Relaxed surfaces of Y5Si4 (P21/c)

Miller indices refer to the conventional cell with roughly a = 14.7 Å, b = 7.7 Å, c = 7.5 Å, beta = 94.3°. A slab's termination, or an adsorbate's site, needn't be the most stable one. Unless it was free, the lattice is the bulk crystal's, which may come from another functional.

A (100) slab (16 Si and 20 Y atoms, net moment 2.2 μB), relaxed in r2SCAN with the first 12 atoms held:
36
Lattice="7.5367 0 0 0 7.6781 0 0 0 28.7115" pbc="T T F"
Y 6.622 1.253 12.629
Y 2.854 2.586 12.629
Y 0.197 5.214 12.866
Y 3.965 6.303 12.866
Si 1.647 0.242 13.714
Si 5.415 3.597 13.714
Si 2.122 4.081 14.998
Si 5.89 7.436 14.998
Y 3.572 1.375 15.846
Y 7.34 2.464 15.846
Y 4.683 5.092 16.083
Y 0.915 6.425 16.083
Si 5.305 3.844 7.795
Si 1.536 7.673 7.795
Y 6.702 1.425 8.618
Y 2.934 2.414 8.618
Y 0.168 5.256 8.603
Y 3.936 6.261 8.603
Si 4.461 0.851 10.621
Si 0.692 2.988 10.621
Y 5.345 3.841 10.713
Si 2.414 4.771 10.692
Si 6.182 6.746 10.692
Y 1.577 7.676 10.713
Y 5.96 0.002 17.998
Si 1.354 0.932 18.019
Si 5.123 2.907 18.019
Y 2.191 3.837 17.998
Si 6.844 4.69 18.091
Si 3.076 6.827 18.091
Y 3.6 1.417 20.108
Y 7.369 2.422 20.108
Y 4.603 5.264 20.093
Y 0.834 6.253 20.093
Si 6 0.005 20.916
Si 2.232 3.834 20.916

A (001) slab (32 Si and 40 Y atoms, net moment 1.2 μB), relaxed in r2SCAN with the first 30 atoms held:
72
Lattice="7.6781 0 0 0 14.6744 0 0 0 30.7809" pbc="T T F"
Y 6.425 1.652 12.82
Si 0.204 7.867 12.85
Y 6.309 5.456 13.08
Y 7.65 10.962 13.1
Si 0.985 3.578 13.358
Si 0.242 13.909 13.369
Si 4.081 0.478 13.941
Si 4.825 10.809 13.952
Y 3.811 3.424 14.21
Y 2.47 8.931 14.23
Si 4.043 6.52 14.461
Y 2.586 12.734 14.49
Si 6.842 3.436 15.165
Y 6.264 8.555 15.351
Y 1.375 1.213 15.451
Y 6.303 12.886 15.616
Y 1.414 5.544 15.717
Si 0.836 10.664 15.903
Y 5.092 1.365 16.578
Si 3.635 7.579 16.607
Y 5.208 5.168 16.837
Y 3.867 10.675 16.858
Si 2.854 3.29 17.116
Si 3.597 13.621 17.127
Si 7.436 0.19 17.698
Si 6.693 10.521 17.709
Y 0.028 3.137 17.967
Y 1.369 8.643 17.988
Si 7.474 6.232 18.218
Y 1.253 12.447 18.247
Si 7.282 3.872 7.77
Y 1.544 1.559 8.324
Y 1.547 5.961 8.449
Si 0.852 11.163 8.64
Y 5.272 1.863 9.015
Y 3.72 11.196 9.099
Y 5.314 5.605 9.156
Si 3.566 7.785 9.437
Si 3.532 14.307 9.487
Si 2.977 3.741 9.708
Si 6.72 11.079 10.224
Si 7.48 0.797 10.344
Y 0.084 3.682 10.523
Y 1.38 9.138 10.5
Si 7.518 6.677 10.748
Y 1.252 13.043 10.7
Si 4.73 3.701 11.378
Y 5.287 8.871 11.495
Y 2.51 1.429 11.73
Y 5.23 13.202 11.684
Y 2.522 5.88 11.923
Si 3.089 10.976 12.099
Si 4.682 3.131 18.984
Y 5.205 8.263 19.122
Y 2.504 0.914 19.269
Y 5.232 12.664 19.284
Y 2.449 5.313 19.45
Si 2.935 10.423 19.679
Y 6.517 1.173 20.413
Si 0.193 7.421 20.37
Y 6.428 4.87 20.608
Y 7.653 10.412 20.631
Si 1.072 3.058 20.688
Si 0.214 13.322 20.784
Si 4.795 10.39 21.417
Si 4.213 14.636 21.627
Si 4.188 6.185 21.701
Y 3.67 3.008 21.817
Y 2.497 8.425 21.774
Y 2.556 12.351 21.883
Y 6.102 8.091 22.528
Y 6.003 12.692 22.669

A (011) slab (32 Si and 40 Y atoms, net moment 8.3 μB), relaxed in r2SCAN:
72
Lattice="10.7589 0 0 0.7848 14.6534 0 0 0 26.6824" pbc="T T F"
Si 2.474 11.312 7.897
Y 11.136 9.586 8.719
Si 8.824 11.3 8.884
Y 11.25 13.121 8.919
Y 4.274 9.305 8.973
Si 6.369 11.295 9.039
Y 4.214 13.374 9.039
Si 6.207 1.196 9.271
Y 9.021 1.63 9.344
Si 1.188 0.992 9.375
Y 9.047 6.354 9.418
Y 0.949 3.963 9.512
Y 6.41 3.979 9.55
Si 6.17 6.971 9.8
Si 1.115 7.014 9.912
Si 2.347 11.266 10.322
Y 3.723 1.909 10.513
Y 7.61 13.323 10.623
Y 3.639 5.853 10.698
Y 7.654 9.342 10.73
Si 9.011 3.954 11.088
Si 10.27 8.283 11.274
Y 10.349 11.3 11.626
Si 10.164 14.254 11.565
Si 5.075 8.122 11.668
Y 5.006 11.275 11.665
Si 5.092 14.207 11.979
Y 0.187 1.948 12.23
Y 7.121 1.71 12.327
Y 2.233 8.955 12.29
Si 2.463 3.835 12.394
Si 5.021 3.851 12.417
Y 11.006 5.733 12.451
Y 7.099 5.946 12.499
Y 2.33 13.372 12.476
Si 7.768 11.119 13.066
Si 9.055 3.828 13.617
Y 3.735 1.575 14.206
Y 9.724 9.001 14.183
Y 5.818 9.214 14.231
Si 1.043 11.096 14.266
Si 3.601 11.112 14.288
Y 3.831 5.992 14.392
Y 9.702 13.237 14.356
Y 5.877 12.999 14.453
Si 0.973 0.739 14.703
Y 1.058 3.672 15.017
Si 0.989 6.825 15.014
Si 6.659 0.693 15.117
Y 6.474 3.647 15.056
Si 6.553 6.664 15.408
Si 7.812 10.993 15.595
Y 9.17 5.605 15.953
Y 2.425 9.094 15.984
Y 9.214 1.624 16.059
Y 2.342 13.038 16.17
Si 3.718 3.681 16.361
Si 4.949 7.933 16.77
Si 10.653 7.976 16.883
Y 10.413 10.968 17.132
Y 5.115 10.984 17.171
Y 7.776 8.593 17.264
Y 7.802 13.317 17.338
Si 4.877 13.955 17.307
Si 10.616 13.751 17.412
Y 1.851 1.573 17.643
Si 10.454 3.652 17.643
Y 1.791 5.642 17.709
Y 5.574 1.826 17.763
Si 7.999 3.647 17.798
Y 5.687 5.36 17.964
Si 3.59 3.635 18.785

A (20-1) slab (32 Si and 40 Y atoms, net moment 11.1 μB), relaxed in r2SCAN with the first 28 atoms held:
72
Lattice="7.6781 0 0 0 20.2181 0 0 0 25.6334" pbc="T T F"
Y 7.65 18.719 11.007
Si 7.436 4.53 11.182
Si 0.985 8.77 11.215
Y 6.303 1.658 11.26
Y 1.414 11.839 11.331
Y 2.464 6.144 11.646
Y 5.253 16.181 11.576
Si 3.597 3.272 11.724
Si 4.825 19.25 11.691
Y 3.811 9.301 11.899
Y 6.425 7.082 12.287
Y 5.208 12.42 12.36
Si 6.842 10.018 12.529
Si 7.474 14.158 12.493
Si 0.836 0.385 13.104
Si 0.204 16.462 13.141
Y 1.253 3.32 13.347
Y 2.47 18.2 13.273
Y 3.867 1.102 13.735
Si 4.081 7.13 13.909
Si 2.854 11.371 13.942
Y 5.214 4.259 13.987
Y 2.425 14.439 14.058
Y 6.264 18.782 14.303
Si 6.693 1.632 14.418
Y 1.375 8.745 14.373
Si 0.242 5.873 14.451
Y 0.028 11.901 14.626
Si 0.942 15.601 7.744
Y 2.434 13.186 7.835
Y 1.321 18.48 7.945
Y 3.921 16.174 8.171
Si 0.492 11.413 8.381
Si 2.786 6.284 8.717
Y 2.438 9.341 8.786
Y 5.207 19.529 8.779
Si 6.772 16.712 8.943
Si 0.13 0.634 8.966
Y 6.424 13.657 8.972
Y 0.057 6.741 9.068
Y 1.608 3.544 9.221
Si 4.16 2.165 9.344
Y 5.126 4.694 9.502
Y 6.312 9.882 9.676
Si 4.681 7.49 9.755
Si 4.077 11.636 9.775
Si 3.061 18.012 10.302
Si 3.709 13.943 10.362
Y 1.44 15.63 10.575
Y 2.398 0.598 10.731
Y 5.28 9.804 14.902
Y 6.238 14.99 15.058
Si 4.617 12.609 15.331
Si 3.969 16.678 15.272
Si 2.997 2.913 15.878
Si 3.601 18.984 15.858
Y 1.366 0.521 15.958
Y 2.552 5.708 16.132
Si 3.518 8.237 16.29
Y 6.07 6.858 16.412
Y 7.621 3.661 16.566
Si 7.548 9.768 16.668
Si 0.906 13.909 16.69
Y 1.254 16.964 16.661
Y 5.24 1.062 16.848
Si 4.892 4.118 16.917
Y 2.472 11.092 16.854
Si 7.186 19.207 17.253
Y 3.757 14.447 17.462
Y 6.357 12.141 17.689
Y 5.244 17.435 17.799
Si 6.736 15.02 17.89
